Relaxed structures: GaAs0.625P0.375/In0.1875Al0.3125Ga0.5As0.8125Sb0.1875 on GaAs(001)

Each layer is strained to the substrate's lattice, and an alloy is one quasirandom cell.

Bulk In0.1875Al0.3125Ga0.5As0.8125Sb0.1875, strained in its (001) plane (5 Al, 13 As, 8 Ga, 3 In and 3 Sb atoms), relaxed in r2SCAN+rVV10:
32
Lattice="7.9917 0 0 0 7.9917 0 0 0 11.9653" pbc="T T T"
Al 0.049 3.945 0.645
Al 7.985 0.045 0.744
In 3.951 3.97 0.664
Ga 4.014 0.045 0.756
As 1.993 0.118 2.125
As 6.012 0.047 2.234
As 1.888 3.864 2.216
Sb 6.089 3.987 2.345
In 1.901 6.022 3.641
Al 1.986 1.951 3.735
Ga 5.994 1.9 3.845
Al 6.101 6.142 3.776
As 0.02 1.949 5.225
As 3.969 1.941 5.226
Sb 4.037 6.015 5.33
As 7.94 6.041 5.348
Al 0.059 3.959 6.64
Ga 3.938 3.857 6.738
Ga 7.982 0.042 6.757
Ga 4.008 0.105 6.846
As 1.968 0.1 8.156
As 1.969 3.876 8.162
As 6.027 0.033 8.258
Sb 6.012 3.981 8.277
Ga 1.967 1.958 9.689
In 1.977 6.008 9.673
Ga 6.028 1.905 9.793
Ga 6.011 6.103 9.782
As 3.979 1.88 11.105
As 0.025 1.961 11.192
As 4.056 6.128 11.217
As 7.932 6.021 11.307

A superlattice of the two layers (9 Al, 36 As, 34 Ga, 5 In, 7 P and 5 Sb atoms), relaxed in r2SCAN:
96
Lattice="7.9917 0 0 0 7.9917 0 0 0 34.4309" pbc="T T T"
Ga 7.969 3.983 0.604
Ga 0.007 0.011 0.694
Ga 3.969 0.101 0.725
Ga 4.003 3.884 0.662
As 1.982 3.981 2.029
As 1.985 0.016 2.122
As 5.988 0.029 2.097
As 5.996 3.962 2.056
Ga 1.973 2.026 3.488
Ga 6.007 2.011 3.502
Ga 2.039 5.968 3.472
Ga 5.944 5.978 3.458
P 3.995 5.969 4.824
As 7.985 5.972 4.839
As 3.988 2.021 4.864
As 7.99 2.022 4.905
Ga 3.996 4.054 6.242
Ga 3.993 7.932 6.161
Ga 0.001 7.978 6.23
Ga 7.99 4.013 6.308
P 2.018 4.019 7.584
P 5.973 4.018 7.583
As 2.018 7.973 7.593
As 5.973 7.974 7.591
Ga 2.054 2.053 8.915
Ga 5.939 2.055 8.913
Ga 2.007 5.942 8.964
Ga 5.987 5.941 8.962
As 0 2.029 10.265
P 3.999 2.024 10.277
P 0.002 5.963 10.257
P 3.998 5.972 10.273
Ga 3.995 4.007 11.612
Ga 7.989 7.935 11.563
Ga 4.004 7.987 11.551
Ga 0.007 4.055 11.659
As 1.999 7.973 12.943
As 5.98 4.029 13.037
As 6 7.966 12.967
As 2.021 4.023 13.054
Ga 6.008 1.979 14.35
Ga 2 1.954 14.361
Ga 2.044 6.051 14.44
Ga 5.96 6.023 14.46
As 4.013 1.896 15.731
As 0.001 1.97 15.768
P 3.993 6.115 15.787
As 0.018 6.017 15.851
Al 0.074 3.953 17.17
In 3.939 4.029 17.191
Ga 4.031 7.979 17.245
Al 7.981 0.037 17.257
As 2.005 0.113 18.61
As 6.013 0.014 18.733
As 1.894 3.863 18.743
Sb 6.096 4.002 18.838
In 1.899 6.031 20.137
Al 1.996 1.936 20.225
Ga 5.991 1.893 20.309
Al 6.111 6.134 20.287
As 0.017 1.943 21.692
As 3.976 1.932 21.701
Sb 4.037 6.009 21.813
As 7.948 6.039 21.844
Al 0.06 3.949 23.11
Ga 7.982 0.046 23.232
Ga 3.938 3.847 23.206
Ga 4.008 0.1 23.317
As 1.97 0.099 24.619
As 1.97 3.87 24.622
As 6.025 0.031 24.718
Sb 6.01 3.978 24.738
Ga 1.969 1.957 26.145
In 1.975 6.002 26.125
Ga 6.024 1.901 26.245
Ga 6.006 6.103 26.234
As 3.977 1.882 27.551
As 0.024 1.958 27.63
As 7.928 6.023 27.75
As 4.052 6.13 27.667
Al 0.04 3.942 29.034
Al 7.988 0.048 29.144
In 3.96 3.97 29.071
Ga 4.002 0.051 29.163
As 1.984 0.119 30.537
As 6.013 0.063 30.613
As 1.88 3.857 30.587
Sb 6.098 3.976 30.742
In 1.891 5.998 32.017
Al 1.969 1.972 32.125
Al 6.103 6.154 32.126
Ga 6 1.893 32.248
As 0.021 1.952 33.636
As 3.955 1.964 33.592
Sb 4.048 6.014 33.662
As 7.924 6.037 33.702
